Relaxed structures: Im-3m Nb(110) on Fddd Ag2SeO4(011)

6 cells of Nb(110) on 1 of Ag2SeO4(011), with [1-1-1] along [100]; the film is strained by +4.4% and +2.8% in the plane and −5.0% along its normal. The learned potential PET-MAD placed the film on the substrate, for up to three pairs of terminations. DFT then relaxed up to 6 Å on each side of the interface, with the rest of the substrate held and the rest of the film rigid, and the same atoms of each slab alone.

The interface (Ag24Nb30O48Se12), relaxed in r2SCAN+rVV10:
114
Lattice="5.9573 0 0 0 8.2914 0 0 0 48" pbc="T T F"
O 0.469 3.708 7.241
O 0.989 7.856 7.239
Ag 2.938 0.35 7.75
Ag 4.484 4.503 7.756
O 4.939 1.056 8.312
O 2.476 5.207 8.302
Se 1.495 3.872 8.513
Se 5.93 8.019 8.521
O 2.473 2.545 8.668
O 4.957 6.689 8.687
O 0.647 4.029 9.941
O 0.832 8.184 9.941
Ag 4.545 2.665 10.038
Ag 2.879 6.81 10.038
Ag 1.508 1.816 11.101
Ag 5.94 5.958 11.102
O 3.529 0.468 11.248
O 3.917 4.615 11.247
O 5.404 1.95 12.437
O 2.043 6.096 12.437
Se 4.468 0.583 12.612
Se 2.979 4.729 12.612
O 2.043 3.361 12.787
O 5.404 7.507 12.787
O 3.532 0.706 13.985
O 3.914 4.852 13.985
Ag 0 3.542 14.088
Ag 1.489 7.688 14.088
Ag 2.979 2.66 15.185
Ag 4.468 6.806 15.185
O 0.936 1.351 15.288
O 0.554 5.497 15.288
O 5.022 2.841 16.486
O 2.425 6.987 16.486
Se 0 1.474 16.661
Se 1.489 5.619 16.661
O 5.022 0.106 16.836
O 2.425 4.252 16.836
O 0.936 1.597 18.034
O 0.554 5.742 18.034
Ag 2.979 0.287 18.137
Ag 4.468 4.433 18.137
Ag 1.489 3.551 19.234
Ag 0 7.697 19.234
O 3.532 2.241 19.337
O 3.914 6.387 19.337
O 5.404 3.732 20.535
O 2.043 7.878 20.535
Se 4.468 2.364 20.71
Se 2.979 6.51 20.71
O 5.404 0.997 20.885
O 2.043 5.143 20.885
O 3.532 2.487 22.083
O 3.914 6.633 22.083
Ag 1.489 1.178 22.186
Ag 0 5.324 22.186
Ag 4.468 0.296 23.283
Ag 2.979 4.441 23.283
O 0.936 3.132 23.386
O 0.554 7.278 23.386
O 2.425 0.477 24.584
O 5.022 4.623 24.584
Se 0 3.255 24.759
Se 1.489 7.401 24.759
O 5.022 1.888 24.934
O 2.425 6.033 24.934
O 0.997 3.289 26.09
O 0.485 7.591 26.066
Ag 4.383 6.415 26.229
Ag 3.559 0.976 26.652
Ag 1.82 5.133 27.069
O 3.971 3.228 27.272
Ag 0.591 1.218 27.48
O 5.395 5.356 28.034
O 1.929 7.022 28.267
O 4.259 8.199 28.513
Se 4.654 3.931 28.609
O 0.155 3.005 29.02
Ag 0.037 7.024 29.627
Se 3.07 7.422 29.57
Ag 1.941 4.487 29.671
O 1.9 1.841 30.582
O 4.546 1.791 30.718
Nb 0.285 2.688 31.339
Nb 3.699 5.913 31.56
Nb 1.808 0.115 31.678
Nb 3.201 2.884 31.746
O 4.895 4.258 31.676
Nb 4.887 0.159 31.856
Nb 0.79 5.6 31.936
Nb 4.885 4.205 33.915
Nb 3.877 1.45 34.046
Nb 0.911 1.48 33.983
Nb 1.898 4.213 33.978
Nb 2.868 6.986 33.961
Nb 5.861 6.998 34.038
Nb 1.897 0.063 36.189
Nb 4.875 0.063 36.189
Nb 2.89 2.827 36.189
Nb 5.868 2.827 36.189
Nb 0.904 5.59 36.189
Nb 3.883 5.59 36.189
Nb 0.907 1.446 38.438
Nb 3.886 1.446 38.438
Nb 1.9 4.21 38.438
Nb 4.879 4.21 38.438
Nb 2.893 6.974 38.438
Nb 5.872 6.974 38.438
Nb 1.904 0.065 40.555
Nb 4.882 0.065 40.555
Nb 2.897 2.829 40.555
Nb 5.875 2.829 40.555
Nb 0.911 5.592 40.555
Nb 3.889 5.592 40.555

The strained slab of Im-3m Nb(110) alone (Nb30), relaxed in r2SCAN+rVV10:
30
Lattice="5.9573 0 0 0 8.2914 0 0 0 22.4" pbc="T T F"
Nb 1.756 0.006 6.87
Nb 4.734 0.006 6.87
Nb 2.749 2.77 6.87
Nb 5.727 2.77 6.87
Nb 0.763 5.534 6.87
Nb 3.741 5.534 6.87
Nb 0.763 1.389 8.982
Nb 3.741 1.389 8.982
Nb 1.756 4.152 8.982
Nb 4.734 4.152 8.982
Nb 2.749 6.916 8.982
Nb 5.727 6.916 8.982
Nb 1.755 0.006 11.198
Nb 4.734 0.006 11.198
Nb 2.748 2.77 11.198
Nb 5.726 2.77 11.198
Nb 0.762 5.534 11.198
Nb 3.741 5.534 11.198
Nb 0.765 1.39 13.447
Nb 3.744 1.39 13.447
Nb 1.758 4.154 13.447
Nb 4.737 4.154 13.447
Nb 2.751 6.918 13.447
Nb 5.73 6.918 13.447
Nb 1.762 0.009 15.565
Nb 4.74 0.009 15.565
Nb 2.755 2.772 15.565
Nb 5.733 2.772 15.565
Nb 0.769 5.536 15.565
Nb 3.748 5.536 15.565
